Relaxed structures from a DFT study of the Mo-terminated A15 Mo3Si(001) / 7 Cl atoms per nm² / Mo2Si-terminated A15 Mo3Si(001) junction

They can include metastable forms and reference structures, such as a clean host or a free molecule. Learned potentials proposed many of the starting structures, and made any amorphous part.

One of the parted halves (Cl2Mo40Si13), relaxed in r2SCAN with the first 24 atoms held:
55
Lattice="6.9069 0 0 -3.4535 10.3604 0 0 0 39" pbc="T T F"
Mo 1.727 1.727 6.5
Mo -1.727 5.18 6.5
Mo 1.727 8.634 6.5
Si 0 0 7.721
Mo 4.317 0.863 7.721
Mo -0.863 2.59 7.721
Si 3.453 3.453 7.721
Mo 0.863 4.317 7.721
Mo 2.59 6.044 7.721
Si 0 6.907 7.721
Mo -2.59 7.77 7.721
Mo -0.863 9.497 7.721
Mo 1.727 1.727 8.942
Mo -1.727 5.18 8.942
Mo 1.727 8.634 8.942
Si 3.453 0 10.163
Mo 6.044 0.863 10.163
Mo 4.317 2.59 10.163
Si 0 3.453 10.163
Mo 2.59 4.317 10.163
Mo 0.863 6.044 10.163
Si 3.453 6.907 10.163
Mo -0.863 7.77 10.163
Mo -2.59 9.497 10.163
Mo 1.723 1.716 11.394
Mo -1.722 5.191 11.394
Mo 1.727 8.634 11.499
Mo 4.311 0.863 12.593
Mo -0.858 2.583 12.586
Si 3.454 3.454 12.59
Mo 0.859 4.325 12.586
Mo 2.597 6.045 12.593
Si 0.011 6.922 12.603
Mo -2.583 7.764 12.602
Mo -0.87 9.504 12.602
Si 3.443 10.346 12.603
Mo 1.757 1.746 13.865
Mo 5.151 5.161 13.866
Mo 1.727 8.634 14.016
Si 0.001 3.454 14.949
Mo -0.913 7.746 14.942
Mo -2.54 9.522 14.942
Si 3.478 0.001 15.042
Mo 6.082 0.857 14.97
Mo 4.316 2.566 14.998
Mo 2.592 4.342 14.998
Mo 0.826 6.052 14.971
Si 3.431 6.906 15.042
Mo 1.761 1.697 16.288
Mo 5.149 5.211 16.288
Mo -0.836 2.611 17.16
Mo 0.837 4.296 17.16
Si 3.454 3.455 17.264
Cl 0.024 0.264 17.491
Cl -0.021 6.643 17.492

One of the parted halves (Cl2Mo40Si14), relaxed in r2SCAN with the first 24 atoms held:
56
Lattice="6.9069 0 0 -3.4535 10.3604 0 0 0 39" pbc="T T F"
Mo 3.236 0.214 25.474
Mo -0.218 3.668 25.474
Mo 3.236 7.121 25.474
Mo 5.826 1.078 26.695
Si 1.509 1.941 26.695
Mo 4.099 2.804 26.695
Mo 2.372 4.531 26.695
Si 4.962 5.394 26.695
Mo 0.645 6.258 26.695
Mo -1.081 7.984 26.695
Si 1.509 8.848 26.695
Mo -2.808 9.711 26.695
Mo 3.236 0.214 27.916
Mo -0.218 3.668 27.916
Mo 3.236 7.121 27.916
Mo 0.645 1.078 29.137
Si 4.962 1.941 29.137
Mo 2.372 2.804 29.137
Mo 4.099 4.531 29.137
Si 1.509 5.394 29.137
Mo -1.081 6.258 29.137
Mo 0.645 7.984 29.137
Si -1.945 8.848 29.137
Mo 2.372 9.711 29.137
Cl 1.579 1.797 17.432
Cl 0.109 9.254 18.379
Mo 0.484 1.008 19.493
Si 5.005 2.01 19.508
Mo 2.461 2.879 19.499
Mo 4.116 4.527 19.624
Si 1.607 5.338 19.586
Mo 2.174 9.741 19.59
Mo 3.263 0.318 20.483
Mo -0.173 3.624 20.467
Mo 3.214 7.168 20.609
Si 1.515 1.941 21.781
Si 5.005 5.427 21.789
Mo 0.636 6.278 21.843
Si 1.473 8.835 21.818
Mo -2.793 9.69 21.783
Mo 5.818 1.058 21.889
Mo 4.118 2.824 21.899
Mo 2.384 4.534 21.932
Mo -1.1 7.994 21.919
Mo -0.212 3.665 22.945
Mo 3.24 0.235 22.952
Mo 3.216 7.12 22.973
Mo 0.655 1.082 24.235
Mo 2.37 9.7 24.244
Si 4.965 1.94 24.299
Mo 2.367 2.799 24.272
Mo 4.106 4.542 24.264
Si 1.484 5.404 24.287
Mo -1.094 6.256 24.255
Mo 0.647 7.992 24.263
Si -1.945 8.86 24.27

One of the parted halves (Cl3Mo41Si13), relaxed in r2SCAN with the first 24 atoms held:
57
Lattice="6.9069 0 0 -3.4535 10.3604 0 0 0 39" pbc="T T F"
Mo 1.727 1.727 6.5
Mo -1.727 5.18 6.5
Mo 1.727 8.634 6.5
Si 0 0 7.721
Mo 4.317 0.863 7.721
Mo -0.863 2.59 7.721
Si 3.453 3.453 7.721
Mo 0.863 4.317 7.721
Mo 2.59 6.044 7.721
Si 0 6.907 7.721
Mo -2.59 7.77 7.721
Mo -0.863 9.497 7.721
Mo 1.727 1.727 8.942
Mo -1.727 5.18 8.942
Mo 1.727 8.634 8.942
Si 3.453 0 10.163
Mo 6.044 0.863 10.163
Mo 4.317 2.59 10.163
Si 0 3.453 10.163
Mo 2.59 4.317 10.163
Mo 0.863 6.044 10.163
Si 3.453 6.907 10.163
Mo -0.863 7.77 10.163
Mo -2.59 9.497 10.163
Mo 1.71 1.723 11.405
Mo -1.711 5.192 11.396
Mo 1.728 8.636 11.49
Si 6.879 0 12.602
Mo 4.299 0.865 12.616
Mo 6.042 2.585 12.595
Si 3.45 3.463 12.578
Mo 0.854 4.323 12.594
Mo 2.597 6.042 12.589
Si 0.014 6.932 12.597
Mo -2.585 7.757 12.589
Mo -0.882 9.502 12.59
Mo 1.75 1.733 13.862
Mo 5.16 5.164 13.859
Mo 1.736 8.627 14.013
Mo 0.82 6.072 14.946
Mo -0.931 7.775 14.926
Mo -2.576 9.536 14.898
Mo 4.297 2.589 14.983
Si 0.001 3.405 14.995
Mo 2.559 4.346 15.001
Si 3.439 6.902 15.038
Si 0.02 10.328 15.034
Mo 6.061 0.878 15.053
Mo -1.717 5.157 16.279
Mo 1.816 1.688 16.369
Mo 1.027 4.356 17.092
Mo 4.202 1.047 17.236
Mo -0.795 2.677 17.339
Si 3.498 3.488 17.318
Cl -0.021 6.686 17.393
Cl 2.203 0.181 18.36
Cl 5.719 1.24 19.252

One of the parted halves (Cl2Mo40Si14), relaxed in r2SCAN with the first 24 atoms held:
56
Lattice="6.9069 0 0 -3.4535 10.3604 0 0 0 39" pbc="T T F"
Mo 3.236 0.214 25.474
Mo -0.218 3.668 25.474
Mo 3.236 7.121 25.474
Mo 5.826 1.078 26.695
Si 1.509 1.941 26.695
Mo 4.099 2.804 26.695
Mo 2.372 4.531 26.695
Si 4.962 5.394 26.695
Mo 0.645 6.258 26.695
Mo -1.081 7.984 26.695
Si 1.509 8.848 26.695
Mo -2.808 9.711 26.695
Mo 3.236 0.214 27.916
Mo -0.218 3.668 27.916
Mo 3.236 7.121 27.916
Mo 0.645 1.078 29.137
Si 4.962 1.941 29.137
Mo 2.372 2.804 29.137
Mo 4.099 4.531 29.137
Si 1.509 5.394 29.137
Mo -1.081 6.258 29.137
Mo 0.645 7.984 29.137
Si -1.945 8.848 29.137
Mo 2.372 9.711 29.137
Cl 1.698 1.597 17.469
Cl 3.208 8.06 18.187
Mo 0.484 1.024 19.521
Si 4.966 1.926 19.524
Mo 2.474 2.827 19.524
Mo 2.284 9.787 19.547
Mo 4.115 4.469 19.619
Si 1.556 5.235 19.591
Mo -0.193 3.57 20.46
Mo 3.205 7.01 20.52
Mo 3.255 0.252 20.57
Si 1.503 1.937 21.815
Si 4.991 5.434 21.786
Mo 0.623 6.268 21.816
Si 1.489 8.81 21.753
Mo -2.809 9.681 21.791
Mo 5.81 1.063 21.925
Mo 4.117 2.822 21.908
Mo 2.374 4.528 21.93
Mo -1.085 8.017 21.907
Mo -0.224 3.672 22.949
Mo 3.253 0.232 22.973
Mo 3.217 7.108 22.955
Mo -1.094 6.259 24.249
Mo 2.365 9.698 24.246
Mo 0.654 1.074 24.25
Si 4.966 1.95 24.308
Mo 2.364 2.797 24.274
Mo 4.103 4.547 24.263
Si 1.486 5.409 24.283
Mo 0.652 7.994 24.251
Si -1.949 8.851 24.269

One of the parted halves (Cl2Mo41Si13), relaxed in r2SCAN with the first 24 atoms held:
56
Lattice="6.9069 0 0 -3.4535 10.3604 0 0 0 39" pbc="T T F"
Mo 1.727 1.727 6.5
Mo -1.727 5.18 6.5
Mo 1.727 8.634 6.5
Si 0 0 7.721
Mo 4.317 0.863 7.721
Mo -0.863 2.59 7.721
Si 3.453 3.453 7.721
Mo 0.863 4.317 7.721
Mo 2.59 6.044 7.721
Si 0 6.907 7.721
Mo -2.59 7.77 7.721
Mo -0.863 9.497 7.721
Mo 1.727 1.727 8.942
Mo -1.727 5.18 8.942
Mo 1.727 8.634 8.942
Si 3.453 0 10.163
Mo 6.044 0.863 10.163
Mo 4.317 2.59 10.163
Si 0 3.453 10.163
Mo 2.59 4.317 10.163
Mo 0.863 6.044 10.163
Si 3.453 6.907 10.163
Mo -0.863 7.77 10.163
Mo -2.59 9.497 10.163
Mo 1.715 1.713 11.402
Mo -1.712 5.195 11.395
Mo 1.725 8.635 11.492
Mo 4.295 0.863 12.613
Mo 6.039 2.585 12.593
Si 3.449 3.47 12.574
Mo 0.85 4.322 12.59
Mo 2.593 6.044 12.589
Si 0.015 6.927 12.604
Mo -2.585 7.754 12.592
Mo -0.885 9.5 12.592
Si 3.426 10.357 12.601
Mo 1.745 1.752 13.857
Mo 5.15 5.165 13.861
Mo 1.734 8.621 14.016
Mo -0.947 7.769 14.935
Mo -2.583 9.538 14.909
Mo 6.058 0.878 15.044
Mo 4.295 2.585 14.974
Si -0.014 3.432 14.985
Mo 2.559 4.344 14.994
Mo 0.817 6.074 14.956
Si 3.432 6.893 15.044
Si 0.014 10.301 15.037
Mo 1.836 1.636 16.304
Mo -1.713 5.145 16.286
Mo 0.991 4.326 17.122
Mo 4.193 1.049 17.201
Mo -0.773 2.659 17.312
Si 3.47 3.468 17.313
Cl -0.008 6.652 17.443
Cl 5.625 1.203 19.248

One of the parted halves (Cl3Mo40Si14), relaxed in r2SCAN with the first 24 atoms held:
57
Lattice="6.9069 0 0 -3.4535 10.3604 0 0 0 39" pbc="T T F"
Mo 3.236 0.214 25.474
Mo -0.218 3.668 25.474
Mo 3.236 7.121 25.474
Mo 5.826 1.078 26.695
Si 1.509 1.941 26.695
Mo 4.099 2.804 26.695
Mo 2.372 4.531 26.695
Si 4.962 5.394 26.695
Mo 0.645 6.258 26.695
Mo -1.081 7.984 26.695
Si 1.509 8.848 26.695
Mo -2.808 9.711 26.695
Mo 3.236 0.214 27.916
Mo -0.218 3.668 27.916
Mo 3.236 7.121 27.916
Mo 0.645 1.078 29.137
Si 4.962 1.941 29.137
Mo 2.372 2.804 29.137
Mo 4.099 4.531 29.137
Si 1.509 5.394 29.137
Mo -1.081 6.258 29.137
Mo 0.645 7.984 29.137
Si -1.945 8.848 29.137
Mo 2.372 9.711 29.137
Cl 1.654 1.664 17.467
Cl -1.015 4.801 18.015
Cl 3.281 8.067 18.2
Mo 0.49 1.022 19.52
Mo 2.483 2.828 19.528
Si 4.942 1.861 19.567
Mo 4.132 4.525 19.571
Si 1.642 5.237 19.633
Mo 2.311 9.765 19.557
Mo -0.213 3.603 20.397
Mo 3.231 7.016 20.525
Mo 3.241 0.223 20.583
Si 1.498 1.938 21.802
Si 4.988 5.417 21.782
Mo 0.636 6.264 21.839
Si 1.497 8.81 21.761
Mo -2.802 9.674 21.8
Mo 5.826 1.069 21.924
Mo 4.112 2.82 21.909
Mo -1.079 8.002 21.901
Mo 2.365 4.516 21.953
Mo -0.219 3.67 22.928
Mo 3.254 0.232 22.973
Mo 3.222 7.104 22.962
Mo -1.093 6.257 24.249
Mo 2.364 9.696 24.249
Mo 0.656 1.072 24.251
Si 4.971 1.956 24.308
Mo 2.363 2.792 24.268
Mo 4.103 4.551 24.262
Si 1.482 5.404 24.297
Mo 0.652 7.996 24.252
Si -1.948 8.848 24.268

One of the parted halves (Cl2Mo40Si13), relaxed in r2SCAN with the first 24 atoms held:
55
Lattice="6.9069 0 0 -3.4535 10.3604 0 0 0 39" pbc="T T F"
Mo 1.727 1.727 6.5
Mo -1.727 5.18 6.5
Mo 1.727 8.634 6.5
Si 0 0 7.721
Mo 4.317 0.863 7.721
Mo -0.863 2.59 7.721
Si 3.453 3.453 7.721
Mo 0.863 4.317 7.721
Mo 2.59 6.044 7.721
Si 0 6.907 7.721
Mo -2.59 7.77 7.721
Mo -0.863 9.497 7.721
Mo 1.727 1.727 8.942
Mo -1.727 5.18 8.942
Mo 1.727 8.634 8.942
Si 3.453 0 10.163
Mo 6.044 0.863 10.163
Mo 4.317 2.59 10.163
Si 0 3.453 10.163
Mo 2.59 4.317 10.163
Mo 0.863 6.044 10.163
Si 3.453 6.907 10.163
Mo -0.863 7.77 10.163
Mo -2.59 9.497 10.163
Mo 1.723 1.716 11.394
Mo -1.722 5.192 11.394
Mo 1.727 8.634 11.498
Mo 4.312 0.863 12.593
Mo -0.858 2.583 12.586
Si 3.454 3.454 12.59
Mo 0.859 4.325 12.586
Mo 2.597 6.045 12.593
Si 0.011 6.923 12.603
Mo -2.582 7.764 12.602
Mo -0.87 9.504 12.602
Si 3.443 10.345 12.604
Mo 1.758 1.746 13.865
Mo 5.151 5.162 13.866
Mo 1.728 8.634 14.017
Si 0.001 3.454 14.949
Mo -0.912 7.746 14.942
Mo -2.539 9.522 14.943
Si 3.479 0.002 15.042
Mo 6.082 0.857 14.97
Mo 4.317 2.566 14.998
Mo 2.592 4.342 14.998
Mo 0.827 6.051 14.97
Si 3.431 6.906 15.042
Mo 1.762 1.698 16.287
Mo 5.148 5.211 16.288
Mo -0.833 2.612 17.159
Mo 0.839 4.298 17.158
Si 3.455 3.455 17.264
Cl 0.029 0.259 17.484
Cl -0.025 6.646 17.49

One of the parted halves (Cl3Mo41Si14), relaxed in r2SCAN with the first 24 atoms held:
58
Lattice="6.9069 0 0 -3.4535 10.3604 0 0 0 39" pbc="T T F"
Mo 3.236 0.214 25.474
Mo -0.218 3.668 25.474
Mo 3.236 7.121 25.474
Mo 5.826 1.078 26.695
Si 1.509 1.941 26.695
Mo 4.099 2.804 26.695
Mo 2.372 4.531 26.695
Si 4.962 5.394 26.695
Mo 0.645 6.258 26.695
Mo -1.081 7.984 26.695
Si 1.509 8.848 26.695
Mo -2.808 9.711 26.695
Mo 3.236 0.214 27.916
Mo -0.218 3.668 27.916
Mo 3.236 7.121 27.916
Mo 0.645 1.078 29.137
Si 4.962 1.941 29.137
Mo 2.372 2.804 29.137
Mo 4.099 4.531 29.137
Si 1.509 5.394 29.137
Mo -1.081 6.258 29.137
Mo 0.645 7.984 29.137
Si -1.945 8.848 29.137
Mo 2.372 9.711 29.137
Cl 0.99 0.003 17.283
Cl 1.158 9.097 17.335
Mo 3.142 0.554 18.312
Cl 4.562 6.763 18.443
Si 4.999 2.008 19.402
Mo 2.132 9.785 19.448
Mo 0.631 1.003 19.508
Mo 2.483 2.856 19.56
Mo 4.184 4.643 19.575
Si 1.55 5.257 19.585
Mo -0.196 3.601 20.446
Mo 3.136 7.091 20.528
Mo 3.221 0.247 20.587
Si 1.498 8.814 21.717
Si 1.486 1.961 21.84
Si 4.989 5.395 21.819
Mo 0.626 6.279 21.832
Mo -2.799 9.721 21.772
Mo 5.802 1.059 21.852
Mo 4.102 2.798 21.883
Mo 2.389 4.544 21.924
Mo -1.089 8.004 21.917
Mo 3.244 0.218 23.035
Mo -0.229 3.671 22.956
Mo 3.232 7.125 22.951
Mo 0.647 1.077 24.25
Mo 0.653 7.992 24.25
Mo 2.37 9.697 24.221
Si 4.97 1.947 24.291
Mo 2.366 2.809 24.271
Mo 4.105 4.543 24.264
Si 1.487 5.412 24.279
Mo -1.09 6.261 24.258
Si -1.955 8.854 24.267
